Relaxed structures from a DFT study of O on S's site in free-standing monolayer SnS (puckered)

They can include metastable forms and reference structures, such as a clean host or a free molecule. Learned potentials proposed many of the starting structures, and made any amorphous part.

A slab (OS49Sn50, charge +2), relaxed in r2SCAN+rVV10:
100
Lattice="19.7938 0 0 0 21.7673 0 0 0 19" pbc="T T F"
S 17.707 19.968 7.537
Sn 0.033 0.002 7.81
Sn 15.66 0.146 7.936
Sn 15.775 17.281 8.031
Sn 0.01 17.323 8.076
Sn 4.059 0.105 8.161
Sn 11.756 0.077 8.203
Sn 7.918 21.729 8.229
Sn 0.026 4.386 8.257
Sn 7.937 4.464 8.349
Sn 0.015 12.975 8.345
Sn 15.823 12.97 8.334
Sn 7.882 17.382 8.34
Sn 11.845 17.354 8.258
Sn 3.925 17.454 8.33
Sn 3.954 4.348 8.356
Sn 11.892 4.362 8.359
Sn 15.906 4.366 8.352
Sn 0.011 8.705 8.383
Sn 3.952 8.738 8.438
Sn 15.852 8.69 8.386
Sn 11.84 13.011 8.447
S 2.042 20.156 8.412
S 17.899 2.577 8.536
Sn 7.933 8.622 8.526
Sn 11.937 8.705 8.46
Sn 3.988 13.026 8.462
Sn 7.912 13.057 8.482
S 13.785 20.163 8.499
S 17.815 15.657 8.581
S 1.873 2.511 8.722
S 13.965 2.537 8.712
S 13.85 15.617 8.747
S 5.926 20.043 8.694
S 9.892 20.018 8.691
S 5.989 2.715 8.759
S 9.879 2.706 8.777
S 2.019 6.986 8.833
S 17.825 6.964 8.811
S 17.822 11.257 8.819
S 1.93 15.704 8.808
S 9.886 15.66 8.813
S 5.872 6.88 8.878
S 9.991 6.889 8.894
S 13.875 6.934 8.855
S 2.009 11.281 8.869
S 5.971 11.289 8.94
S 9.843 11.27 8.931
S 13.832 11.288 8.869
S 5.869 15.709 8.859
Sn 17.811 19.898 9.937
O 19.206 21.527 9.856
S 16.01 18.16 10.485
S 16.25 0.028 10.568
S 19.568 18.275 10.558
S 4.012 0.541 10.731
S 7.932 0.407 10.77
S 11.854 0.511 10.765
Sn 18.414 1.514 10.812
S 0.006 4.772 10.819
S 11.947 17.912 10.76
S 3.778 18.073 10.833
S 3.826 4.606 10.939
S 12.042 4.595 10.944
S 15.916 4.701 10.897
S 7.938 4.825 10.934
S 0.011 9.105 10.931
S 15.84 9.108 10.932
S 15.869 13.508 10.854
S 19.755 13.503 10.866
S 7.893 17.893 10.86
S 3.966 9.136 10.994
S 11.896 9.127 11.006
S 3.92 13.527 10.995
S 11.881 13.517 10.98
S 7.9 13.585 11.009
Sn 1.883 19.937 10.959
S 7.913 8.968 11.078
Sn 13.88 19.72 11.052
Sn 2.2 2.426 11.24
Sn 13.695 2.358 11.232
Sn 17.801 15.285 11.157
Sn 9.908 19.594 11.24
Sn 6.033 2.164 11.279
Sn 9.847 2.15 11.296
Sn 17.848 6.476 11.348
Sn 1.936 15.226 11.336
Sn 13.867 15.23 11.287
Sn 5.893 19.66 11.254
Sn 1.906 6.511 11.353
Sn 5.957 6.51 11.399
Sn 9.951 6.468 11.413
Sn 13.997 6.454 11.377
Sn 17.821 10.847 11.367
Sn 1.964 10.858 11.41
Sn 13.891 10.859 11.411
Sn 5.918 15.302 11.395
Sn 9.897 15.305 11.367
Sn 5.942 10.82 11.463
Sn 9.909 10.812 11.453

A slab (OS49Sn50, charge +2), relaxed in r2SCAN+rVV10:
100
Lattice="19.7938 0 0 0 21.7673 0 0 0 19" pbc="T T F"
S 13.888 15.73 7.729
Sn 11.741 17.533 7.87
Sn 15.993 17.528 7.928
Sn 3.987 17.296 8.036
Sn 0.071 17.451 8.033
Sn 0.095 21.689 8.014
Sn 3.988 21.758 8.045
Sn 11.905 0.021 8.114
Sn 15.846 0.088 8.139
Sn 11.892 12.999 8.093
Sn 15.86 13.011 8.083
Sn 7.837 17.402 8.051
Sn 0.017 4.327 8.196
Sn 15.83 4.334 8.2
Sn 11.832 4.371 8.226
Sn 15.862 8.642 8.231
Sn 0.01 13.01 8.151
Sn 3.965 12.978 8.179
Sn 7.957 12.994 8.193
Sn 7.924 21.755 8.155
Sn 3.915 4.204 8.326
Sn 7.911 4.334 8.262
Sn 11.886 8.6 8.265
Sn 0.042 8.657 8.288
Sn 3.974 8.688 8.288
Sn 7.883 8.663 8.296
S 9.865 15.739 8.436
S 17.871 15.722 8.43
S 2.099 19.947 8.428
S 1.968 15.651 8.521
S 9.978 19.954 8.505
S 13.891 20.036 8.486
S 5.943 20.054 8.541
S 1.865 2.472 8.646
S 17.884 2.546 8.583
S 13.817 2.649 8.634
S 13.864 11.312 8.579
S 5.982 15.57 8.562
S 17.755 20.069 8.615
S 5.977 2.505 8.663
S 9.878 2.594 8.67
S 13.926 6.824 8.686
S 2.025 6.926 8.738
S 5.921 6.918 8.746
S 9.871 6.932 8.728
S 17.824 6.925 8.691
S 1.966 11.263 8.664
S 5.973 11.292 8.682
S 10.015 11.26 8.697
S 17.777 11.307 8.668
O 0.132 0.074 10.134
Sn 13.869 15.57 10.135
S 12.132 17.522 10.47
S 15.554 17.45 10.526
S 3.865 0.383 10.613
S 12.088 13.849 10.6
S 15.659 13.831 10.583
S 4.006 17.76 10.579
S 7.885 17.912 10.598
S 0.017 18.002 10.554
S 8.017 0.225 10.738
S 11.879 0.383 10.667
S 15.802 0.53 10.689
S 3.949 13.491 10.704
S 8.032 13.499 10.703
S 19.754 13.533 10.656
S 15.952 4.601 10.79
S 7.893 4.72 10.812
S 0.02 4.763 10.757
S 11.846 4.781 10.785
S 11.971 9.022 10.806
S 15.827 9.127 10.762
S 19.774 9.126 10.828
S 3.97 9.176 10.821
S 7.947 9.153 10.837
S 3.972 4.591 10.866
Sn 1.452 1.534 11.017
Sn 9.903 15.418 11.008
Sn 17.84 15.422 10.993
Sn 2.121 19.498 10.977
Sn 13.865 19.486 10.983
Sn 9.709 19.774 11.032
Sn 18.543 20.392 11.018
Sn 17.588 2.44 11.103
Sn 13.882 10.87 11.128
Sn 1.961 15.236 11.078
Sn 5.976 15.181 11.111
Sn 5.876 19.577 11.078
Sn 5.754 2.126 11.178
Sn 9.897 2.09 11.186
Sn 13.768 2.171 11.17
Sn 13.795 6.509 11.213
Sn 17.873 6.497 11.221
Sn 9.941 10.808 11.218
Sn 1.984 10.905 11.215
Sn 5.941 10.909 11.233
Sn 17.821 10.857 11.198
Sn 2.006 6.42 11.259
Sn 5.907 6.416 11.271
Sn 9.839 6.478 11.267

A slab (OS49Sn50, charge +2), relaxed in r2SCAN+rVV10:
100
Lattice="19.7938 0 0 0 21.7673 0 0 0 19" pbc="T T F"
Sn 0 13.004 7.928
Sn 3.964 13.017 7.917
Sn 7.92 13.011 7.92
Sn 11.872 13.013 7.92
Sn 15.828 13.016 7.918
Sn 3.914 17.416 7.938
Sn 15.874 17.413 7.939
Sn 19.792 17.357 7.95
Sn 7.909 17.466 7.942
Sn 11.882 17.465 7.943
Sn 3.988 0.176 8.042
Sn 15.811 0.166 8.042
Sn 0.007 4.332 7.982
Sn 7.976 4.331 8.013
Sn 11.815 4.329 8.011
Sn 7.89 8.628 7.962
Sn 11.894 8.631 7.964
Sn 0.001 8.722 7.959
Sn 3.914 8.689 7.963
Sn 15.882 8.695 7.962
Sn 7.914 21.76 7.992
Sn 11.881 21.758 7.993
Sn 4.11 4.519 8.075
Sn 15.674 4.533 8.068
S 9.898 11.214 8.315
S 1.756 2.35 8.437
S 18.055 2.337 8.422
S 5.827 6.797 8.401
S 13.967 6.799 8.397
S 9.894 6.947 8.417
S 1.961 6.962 8.429
S 17.832 6.967 8.428
S 1.994 11.274 8.382
S 5.955 11.286 8.372
S 13.835 11.287 8.372
S 17.8 11.272 8.381
S 1.965 15.631 8.366
S 17.826 15.63 8.366
S 5.878 15.734 8.351
S 9.894 15.728 8.354
S 13.912 15.731 8.352
S 9.897 20.033 8.421
S 5.883 20.077 8.417
S 13.909 20.071 8.42
S 1.752 20.419 8.448
S 9.896 2.576 8.488
S 5.939 2.674 8.484
S 13.855 2.678 8.479
S 18.045 20.413 8.457
Sn 0.001 0.423 8.74
S 7.923 13.503 10.445
S 11.867 13.505 10.446
S 7.888 0.421 10.539
S 11.908 0.422 10.539
S -0.001 4.775 10.514
S 7.926 4.798 10.55
S 11.867 4.8 10.548
S 0.001 9.144 10.498
S 3.97 9.117 10.495
S 7.874 9.056 10.484
S 11.92 9.052 10.485
S 15.822 9.12 10.494
S -0.001 13.442 10.469
S 3.971 13.462 10.453
S 15.821 13.461 10.454
S 0 17.84 10.483
S 7.879 17.866 10.486
S 11.91 17.863 10.488
S 3.831 17.965 10.465
S 15.958 17.958 10.466
S 3.923 0.499 10.597
S 15.872 0.5 10.594
S 3.865 4.709 10.598
S 15.932 4.707 10.59
O 0.001 0.914 10.688
Sn 9.896 10.788 10.855
Sn 1.985 10.873 10.931
Sn 5.923 10.869 10.915
Sn 13.869 10.87 10.915
Sn 17.809 10.873 10.931
Sn 1.979 15.181 10.905
Sn 5.94 15.216 10.881
Sn 13.852 15.215 10.883
Sn 17.813 15.18 10.905
Sn 9.895 15.269 10.883
Sn 5.918 19.635 10.944
Sn 13.873 19.631 10.947
Sn 9.898 2.113 11.022
Sn 5.941 2.187 11.036
Sn 13.856 2.191 11.031
Sn 1.955 6.548 10.973
Sn 5.919 6.479 10.978
Sn 9.896 6.536 10.986
Sn 13.876 6.477 10.974
Sn 17.838 6.547 10.971
Sn 1.911 19.614 10.97
Sn 9.895 19.559 10.958
Sn 17.88 19.606 10.974
Sn 1.834 2.154 11.083
Sn 17.96 2.154 11.072

A slab (OS49Sn50), relaxed in r2SCAN+rVV10:
100
Lattice="19.7938 0 0 0 21.7673 0 0 0 19" pbc="T T F"
Sn 0.001 4.377 7.916
Sn -0.001 0.124 7.993
Sn 3.976 4.366 8.024
Sn 15.817 4.368 8.023
Sn 0 17.379 8.042
Sn 3.952 21.719 7.968
Sn 7.916 21.749 8.044
Sn 11.876 21.749 8.044
Sn 15.839 21.719 7.969
Sn 7.917 4.335 8.059
Sn 11.873 4.336 8.058
Sn 0 8.716 8.062
Sn 3.971 8.708 8.08
Sn 7.92 8.695 8.115
Sn 11.873 8.696 8.115
Sn 15.823 8.709 8.08
Sn 0.001 13.043 8.088
Sn 3.972 13.053 8.104
Sn 7.922 13.07 8.136
Sn 11.873 13.07 8.136
Sn 15.824 13.053 8.104
Sn 3.936 17.422 8.099
Sn 7.914 17.427 8.108
Sn 11.879 17.426 8.107
Sn 15.858 17.423 8.1
S 1.982 2.634 8.314
S 17.811 2.634 8.312
S 5.928 2.601 8.442
S 13.864 2.602 8.44
S 9.896 2.597 8.478
S 1.986 6.981 8.469
S 5.941 6.961 8.518
S 9.897 6.953 8.525
S 13.853 6.961 8.515
S 17.808 6.981 8.468
S 1.989 11.32 8.52
S 13.839 11.324 8.55
S 17.806 11.319 8.52
S 1.986 15.654 8.512
S 17.809 15.655 8.512
S 5.936 20.003 8.469
S 9.896 20.021 8.5
S 13.856 20.003 8.47
S 1.911 20.078 8.459
S 17.881 20.08 8.461
S 5.956 11.323 8.55
S 9.897 11.34 8.559
S 5.911 15.714 8.554
S 9.897 15.69 8.559
S 13.883 15.714 8.553
O -0.001 0.777 10.013
S 3.897 0.417 10.477
S 15.893 0.419 10.477
S 0 4.754 10.464
S 7.891 0.437 10.566
S 11.901 0.439 10.565
S 3.93 4.732 10.568
S 7.905 4.75 10.594
S 15.861 4.734 10.566
S 11.887 4.75 10.594
S 0 9.133 10.595
S 3.958 9.126 10.615
S 7.923 9.124 10.647
S 11.872 9.124 10.647
S 15.835 9.126 10.615
S 0 13.485 10.618
S 3.961 13.493 10.634
S 15.834 13.494 10.633
S 0 17.824 10.564
S 3.896 17.923 10.632
S 7.901 17.893 10.633
S 11.893 17.892 10.632
S 15.897 17.923 10.631
S 7.911 13.526 10.666
S 11.884 13.526 10.665
Sn 1.684 1.943 10.774
Sn 18.106 1.94 10.771
Sn 5.859 2.159 10.969
Sn 9.894 2.15 11.007
Sn 13.93 2.164 10.967
Sn 1.962 6.466 10.986
Sn 5.906 6.463 11.037
Sn 9.895 6.476 11.045
Sn 13.884 6.467 11.035
Sn 17.83 6.466 10.986
Sn 1.978 10.857 11.048
Sn 17.816 10.856 11.048
Sn 1.972 15.224 11.044
Sn 17.823 15.224 11.044
Sn 1.929 19.615 10.972
Sn 9.896 19.618 11.04
Sn 17.863 19.615 10.974
Sn 5.917 19.652 11.013
Sn 13.874 19.65 11.014
Sn 5.934 10.852 11.073
Sn 9.897 10.855 11.083
Sn 13.86 10.853 11.072
Sn 5.928 15.239 11.077
Sn 13.868 15.24 11.076
Sn 9.898 15.264 11.084

A slab (OS49Sn50, charge +1, net moment 1 μB), relaxed in r2SCAN+rVV10:
100
Lattice="19.7938 0 0 0 21.7673 0 0 0 19" pbc="T T F"
S 17.689 19.893 7.805
Sn 15.698 21.755 7.782
Sn 19.733 21.764 7.883
Sn 15.794 17.342 7.953
Sn 0.029 17.363 7.961
Sn 11.807 21.762 7.999
Sn 4.006 0.102 8.052
Sn 0.001 4.37 8.058
Sn 7.968 4.432 8.134
Sn 11.904 4.365 8.115
Sn 15.878 4.36 8.102
Sn 0.012 13.021 8.146
Sn 15.832 13.032 8.134
Sn 11.84 17.334 8.067
Sn 7.919 21.75 8.067
Sn 3.962 4.353 8.164
Sn -0.001 8.714 8.168
Sn 3.949 8.72 8.214
Sn 11.917 8.723 8.204
Sn 15.839 8.712 8.154
Sn 7.895 13.049 8.243
Sn 11.838 13.038 8.223
Sn 3.963 13.052 8.231
Sn 7.885 17.397 8.152
Sn 3.94 17.455 8.159
Sn 7.911 8.665 8.267
S 13.791 20.027 8.344
S 13.897 2.595 8.441
S 17.866 2.589 8.363
S 17.835 15.684 8.449
S 2.003 20.167 8.406
S 1.883 2.528 8.514
S 9.911 2.662 8.539
S 13.814 15.588 8.533
S 9.881 20.006 8.496
S 5.922 20.064 8.54
S 5.994 2.706 8.558
S 5.865 6.869 8.637
S 2 6.981 8.606
S 9.937 6.977 8.641
S 13.874 6.963 8.604
S 17.809 6.981 8.575
S 1.995 11.299 8.636
S 13.838 11.333 8.628
S 17.825 11.3 8.595
S 1.977 15.685 8.588
S 5.883 15.706 8.643
S 9.854 15.651 8.608
S 5.935 11.312 8.695
S 9.829 11.262 8.671
O 19.149 21.684 9.914
Sn 17.875 19.873 10.279
S 15.925 0.284 10.369
S 15.908 17.984 10.447
S 11.914 0.438 10.538
S 19.731 18.089 10.459
S 7.971 0.434 10.598
S 4.024 0.573 10.602
S 15.883 4.7 10.648
S 19.774 4.79 10.609
S 11.907 17.863 10.578
Sn 18.189 1.632 10.736
S 3.822 4.612 10.741
S 11.962 4.708 10.67
S 7.974 4.823 10.698
S 11.896 9.148 10.747
S 15.837 9.146 10.692
S 19.791 9.119 10.709
S 15.863 13.534 10.655
S 19.773 13.517 10.667
S 7.9 17.894 10.674
S 3.866 18.003 10.681
S 7.858 9.018 10.815
S 3.95 9.133 10.758
S 3.925 13.524 10.767
S 7.889 13.543 10.772
S 11.849 13.493 10.756
Sn 13.933 2.12 10.948
Sn 13.885 19.622 10.906
Sn 1.941 19.791 10.932
Sn 2.193 2.436 11.03
Sn 17.81 15.301 11.009
Sn 9.923 19.594 11.042
Sn 6.069 2.199 11.084
Sn 9.96 2.157 11.058
Sn 13.944 6.445 11.123
Sn 1.899 6.516 11.125
Sn 17.805 6.48 11.104
Sn 17.813 10.873 11.133
Sn 1.946 15.244 11.118
Sn 13.848 15.244 11.07
Sn 5.935 19.66 11.082
Sn 6.017 6.533 11.151
Sn 10.011 6.482 11.162
Sn 5.915 10.844 11.218
Sn 9.892 10.822 11.19
Sn 1.958 10.864 11.169
Sn 13.882 10.883 11.162
Sn 5.917 15.272 11.175
Sn 9.882 15.268 11.153

A slab (OS49Sn50, charge +1, net moment 1 μB), relaxed in HSE06:
100
Lattice="19.8228 0 0 0 22.1929 0 0 0 19" pbc="T T F"
S 17.709 20.316 7.791
Sn 15.701 22.172 7.811
Sn 19.742 22.158 7.916
Sn 0.026 17.697 8.004
Sn 15.811 17.673 7.992
Sn 11.812 22.177 8.026
Sn 4.012 0.114 8.1
Sn 11.926 4.449 8.146
Sn 15.912 4.416 8.146
Sn 19.814 4.436 8.11
Sn 11.854 17.661 8.105
Sn 7.927 22.168 8.096
Sn 3.975 4.444 8.186
Sn 7.985 4.524 8.167
Sn 11.94 8.89 8.242
Sn 15.864 8.876 8.203
Sn 19.82 8.873 8.22
Sn 0.01 13.262 8.195
Sn 15.858 13.279 8.182
Sn 7.892 17.723 8.188
Sn 3.944 17.78 8.198
Sn 7.93 8.831 8.3
Sn 3.951 8.874 8.259
Sn 3.966 13.287 8.274
Sn 7.904 13.288 8.285
Sn 11.854 13.281 8.264
S 13.796 20.442 8.332
S 17.897 2.64 8.399
S 13.92 2.669 8.431
S 2.015 20.588 8.415
S 1.915 2.636 8.503
S 9.928 2.747 8.522
S 6.008 2.792 8.538
S 13.839 15.92 8.534
S 17.859 16.022 8.459
S 9.889 20.418 8.481
S 5.924 20.491 8.533
S 5.889 7.039 8.625
S 1.997 7.129 8.605
S 9.957 7.142 8.628
S 13.897 7.125 8.6
S 17.834 7.141 8.58
S 1.992 11.537 8.641
S 17.851 11.541 8.603
S 13.862 11.579 8.628
S 1.973 16.02 8.599
S 5.889 16.029 8.638
S 9.863 15.975 8.598
S 5.938 11.547 8.696
S 9.848 11.506 8.675
O 19.126 22.075 9.938
Sn 17.89 20.247 10.255
S 15.928 0.29 10.393
S 15.935 18.389 10.467
S 19.746 18.497 10.486
S 7.987 0.469 10.616
S 11.927 0.471 10.557
S 4.033 0.639 10.642
S 11.918 18.233 10.602
S 11.978 4.826 10.692
S 15.897 4.821 10.679
S 19.8 4.895 10.65
S 7.993 4.955 10.725
S 15.86 9.347 10.734
S 15.885 13.82 10.695
S 19.799 13.803 10.707
S 7.907 18.268 10.699
S 3.88 18.373 10.706
Sn 18.188 1.611 10.751
S 3.838 4.723 10.765
S 7.875 9.213 10.842
S 3.953 9.325 10.793
S 19.82 9.312 10.754
S 11.915 9.351 10.778
S 3.928 13.807 10.798
S 7.899 13.827 10.801
S 11.869 13.785 10.785
Sn 13.952 2.142 10.926
Sn 13.892 20.008 10.89
Sn 1.96 20.161 10.934
Sn 9.973 2.199 11.031
Sn 2.228 2.537 11.019
Sn 17.836 15.582 11.01
Sn 9.934 19.967 11.019
Sn 6.089 2.25 11.057
Sn 1.904 6.622 11.113
Sn 10.032 6.614 11.142
Sn 13.955 6.564 11.11
Sn 17.824 6.597 11.097
Sn 6.036 6.663 11.128
Sn 17.84 11.07 11.132
Sn 1.95 15.524 11.12
Sn 13.864 15.53 11.065
Sn 9.893 15.556 11.136
Sn 5.947 20.038 11.064
Sn 5.925 11.035 11.209
Sn 9.904 11.017 11.184
Sn 1.96 11.059 11.166
Sn 13.903 11.09 11.154
Sn 5.922 15.556 11.163

A slab (OS49Sn50), relaxed in HSE06:
100
Lattice="19.8228 0 0 0 22.1929 0 0 0 19" pbc="T T F"
Sn 0.001 4.451 7.938
Sn 0.002 0.106 8.024
Sn 3.985 4.437 8.043
Sn 15.838 4.437 8.045
Sn 3.953 22.126 8.004
Sn 15.87 22.126 8.003
Sn 7.93 4.402 8.084
Sn 11.893 4.402 8.085
Sn -0.001 8.878 8.092
Sn 3.98 8.869 8.109
Sn 7.935 8.851 8.142
Sn 11.888 8.851 8.144
Sn 15.842 8.869 8.111
Sn -0.001 13.289 8.127
Sn 3.978 13.295 8.14
Sn 15.844 13.295 8.141
Sn -0.001 17.694 8.078
Sn 3.945 17.74 8.127
Sn 15.877 17.739 8.126
Sn 7.926 17.754 8.142
Sn 11.896 17.754 8.142
Sn 7.924 22.157 8.074
Sn 11.899 22.158 8.074
Sn 7.933 13.311 8.166
Sn 11.889 13.311 8.167
S 1.985 2.711 8.296
S 17.839 2.711 8.296
S 5.937 2.668 8.422
S 13.886 2.669 8.423
S 1.99 7.14 8.447
S 17.832 7.141 8.448
S 9.912 2.661 8.456
S 5.952 7.118 8.496
S 9.911 7.104 8.508
S 13.871 7.117 8.498
S 1.991 11.56 8.508
S 5.965 11.561 8.535
S 9.911 11.578 8.548
S 13.857 11.56 8.537
S 17.831 11.56 8.509
S 1.989 15.97 8.501
S 5.924 16.032 8.54
S 9.911 16.016 8.544
S 13.898 16.031 8.54
S 17.832 15.97 8.501
S 5.943 20.408 8.452
S 9.912 20.43 8.482
S 13.881 20.409 8.452
S 1.917 20.481 8.461
S 17.907 20.483 8.461
O 0.003 0.825 10.014
S 3.894 0.444 10.502
S 15.931 0.444 10.502
S 0.001 4.867 10.479
S 7.9 0.461 10.587
S 11.923 0.461 10.587
S 3.943 4.853 10.577
S 7.918 4.856 10.611
S 11.904 4.856 10.612
S 15.881 4.851 10.58
S 0 9.328 10.618
S 3.965 9.321 10.637
S 15.857 9.321 10.639
S -0.001 13.766 10.65
S -0.001 18.179 10.59
S 3.911 18.279 10.649
S 15.91 18.278 10.648
Sn 1.69 1.994 10.748
Sn 18.133 1.993 10.747
S 7.935 9.319 10.667
S 11.887 9.318 10.668
S 3.968 13.773 10.661
S 7.923 13.808 10.687
S 11.899 13.808 10.688
S 15.854 13.773 10.662
S 7.913 18.263 10.656
S 11.909 18.263 10.656
Sn 5.866 2.188 10.94
Sn 13.957 2.188 10.94
Sn 9.912 2.178 10.976
Sn 1.967 6.586 10.953
Sn 5.922 6.581 11.006
Sn 9.911 6.584 11.018
Sn 13.901 6.58 11.008
Sn 17.856 6.586 10.954
Sn 1.982 11.054 11.025
Sn 5.945 11.051 11.049
Sn 17.841 11.054 11.026
Sn 1.976 15.505 11.026
Sn 17.846 15.505 11.026
Sn 1.94 19.963 10.965
Sn 5.926 20.019 10.988
Sn 9.911 19.992 11.013
Sn 13.895 20.018 10.988
Sn 17.881 19.962 10.965
Sn 9.911 11.051 11.062
Sn 13.877 11.05 11.051
Sn 5.936 15.521 11.056
Sn 9.911 15.548 11.061
Sn 13.886 15.521 11.057

A slab (OS49Sn50, charge -1, net moment 1 μB), relaxed in r2SCAN+rVV10:
100
Lattice="19.7938 0 0 0 21.7673 0 0 0 19" pbc="T T F"
Sn 0.027 17.36 7.896
Sn 15.793 17.366 7.915
Sn 15.75 21.648 7.926
Sn 7.892 0.03 8.041
Sn 3.921 0.067 8.039
Sn 0.002 13.05 8.03
Sn 15.83 13.07 8.034
Sn 11.826 17.336 7.962
Sn 3.955 17.423 8.017
Sn 7.888 17.397 8.019
Sn 19.623 21.608 8.003
Sn 11.84 21.743 8.008
Sn 0.004 4.314 8.09
Sn 11.943 4.345 8.137
Sn 3.958 4.391 8.105
Sn 7.939 4.381 8.121
Sn 0 8.711 8.111
Sn 3.979 8.727 8.096
Sn 7.96 8.712 8.124
Sn 11.93 8.678 8.137
Sn 15.858 8.684 8.132
Sn 3.979 13.034 8.051
Sn 7.931 13.019 8.064
Sn 11.878 13.068 8.066
S 17.661 19.766 8.138
Sn 15.959 4.25 8.228
S 13.769 19.94 8.334
S 2.027 15.63 8.399
S 9.823 15.627 8.444
S 13.756 15.568 8.384
S 17.833 15.666 8.356
S 9.854 20.04 8.424
S 1.974 20.055 8.375
S 5.907 20.079 8.443
S 1.975 2.626 8.526
S 9.917 2.639 8.511
S 13.913 2.589 8.518
S 5.935 2.661 8.517
S 1.993 7.009 8.538
S 5.952 6.981 8.533
S 1.988 11.317 8.491
S 5.951 11.284 8.519
S 9.883 11.282 8.512
S 13.862 11.341 8.507
S 17.812 11.335 8.493
S 5.911 15.677 8.465
S 17.96 2.522 8.629
S 13.904 6.93 8.572
S 9.943 6.959 8.56
S 17.83 6.975 8.582
O 19.244 21.554 10.051
S 15.84 0.212 10.443
S 15.779 17.75 10.418
S 0.035 17.859 10.39
S 11.885 0.385 10.539
S -0.001 13.544 10.537
S 15.85 13.583 10.541
S 11.834 17.811 10.47
S 3.923 17.907 10.543
S 7.882 17.874 10.534
S 7.905 0.443 10.571
S 3.902 0.461 10.573
S 0.055 4.817 10.628
S 3.957 4.817 10.636
S 0.003 9.193 10.63
S 3.963 9.173 10.624
S 15.847 9.185 10.647
S 3.962 13.502 10.57
S 7.897 13.499 10.584
S 11.843 13.504 10.584
S 11.924 4.749 10.668
S 15.897 4.734 10.738
S 7.939 4.8 10.652
S 7.933 9.132 10.651
S 11.911 9.172 10.652
Sn 17.96 19.816 10.72
Sn 1.974 15.268 10.936
Sn 13.869 15.34 10.93
Sn 17.812 15.35 10.908
Sn 13.93 19.54 10.883
Sn 1.937 19.624 10.884
Sn 9.911 19.561 10.948
Sn 18.545 1.559 10.964
Sn 13.991 1.981 11.006
Sn 9.932 2.13 11.019
Sn 5.893 2.153 11.031
Sn 1.933 2.302 11.048
Sn 1.987 10.923 11.025
Sn 5.959 10.883 11.048
Sn 9.919 10.898 11.041
Sn 13.872 10.929 11.038
Sn 17.82 10.936 11.026
Sn 5.936 15.235 10.991
Sn 9.898 15.243 10.983
Sn 5.919 19.633 10.965
Sn 5.959 6.547 11.056
Sn 9.948 6.496 11.081
Sn 13.922 6.462 11.098
Sn 17.848 6.495 11.104
Sn 1.994 6.568 11.063

A slab (OS49Sn50, charge -1, net moment 1 μB), relaxed in r2SCAN+rVV10:
100
Lattice="19.7938 0 0 0 21.7673 0 0 0 19" pbc="T T F"
Sn 0.001 4.417 7.896
Sn 0.001 0.13 8.044
Sn 4.002 4.389 8.015
Sn 15.797 4.389 8.016
Sn 3.988 8.742 8.046
Sn 15.811 8.742 8.048
Sn 0.002 8.756 8.031
Sn 7.92 4.33 8.074
Sn 11.88 4.331 8.076
Sn 7.938 8.73 8.083
Sn 11.862 8.73 8.083
Sn 0.002 13.084 8.074
Sn 3.981 13.077 8.067
Sn 7.928 13.087 8.091
Sn 11.873 13.09 8.091
Sn 15.819 13.079 8.068
Sn 0.006 17.388 8.105
Sn 3.948 17.429 8.148
Sn 7.915 17.428 8.106
Sn 11.882 17.428 8.103
Sn 15.855 17.432 8.146
Sn 3.918 21.694 8.058
Sn 7.895 21.746 8.115
Sn 11.9 21.747 8.116
Sn 15.874 21.693 8.06
S 1.996 2.69 8.301
S 17.803 2.69 8.303
S 1.993 7.017 8.429
S 17.805 7.017 8.431
S 5.925 2.601 8.469
S 9.9 2.598 8.501
S 13.874 2.6 8.468
S 5.954 6.994 8.489
S 9.9 6.967 8.496
S 13.846 6.994 8.49
S 1.993 11.338 8.477
S 5.959 11.331 8.494
S 9.901 11.327 8.504
S 13.84 11.333 8.495
S 17.805 11.339 8.478
S 1.985 15.641 8.504
S 17.815 15.643 8.504
S 5.942 15.678 8.492
S 9.899 15.698 8.528
S 13.859 15.68 8.49
S 5.913 20.003 8.532
S 9.898 20.029 8.536
S 13.881 20.001 8.534
S 1.867 20.085 8.587
S 17.928 20.086 8.588
O 0.003 0.906 10.021
S 0.003 4.818 10.437
S 3.868 0.444 10.552
S 15.93 0.444 10.553
S 7.89 0.451 10.626
S 11.908 0.452 10.626
S 3.941 4.787 10.551
S 7.909 4.787 10.595
S 11.89 4.786 10.597
S 15.858 4.785 10.553
S 0.003 9.168 10.56
S 3.965 9.16 10.575
S 7.927 9.157 10.609
S 11.873 9.158 10.61
S 15.834 9.161 10.576
S 0.003 13.478 10.6
S 3.976 13.492 10.59
S 7.916 13.517 10.61
S 11.884 13.52 10.61
S 15.823 13.495 10.591
S 7.899 17.862 10.634
S 11.896 17.86 10.631
S 0.004 17.673 10.655
S 3.912 17.816 10.657
S 15.89 17.821 10.656
Sn 1.699 2.046 10.774
Sn 18.107 2.04 10.775
Sn 1.973 6.529 10.945
Sn 17.825 6.525 10.947
Sn 5.847 2.167 10.997
Sn 9.899 2.157 11.032
Sn 13.953 2.168 10.997
Sn 5.919 6.516 11.008
Sn 9.899 6.516 11.017
Sn 13.88 6.516 11.008
Sn 1.983 10.901 11.001
Sn 5.941 10.899 11.021
Sn 9.9 10.902 11.031
Sn 13.858 10.9 11.022
Sn 17.816 10.901 11.002
Sn 1.981 15.241 11.039
Sn 17.821 15.241 11.039
Sn 5.904 15.284 11.028
Sn 13.894 15.287 11.025
Sn 9.898 15.235 11.051
Sn 5.839 19.548 11.062
Sn 13.952 19.545 11.063
Sn 9.896 19.58 11.058
Sn 1.672 19.695 11.104
Sn 18.121 19.688 11.104
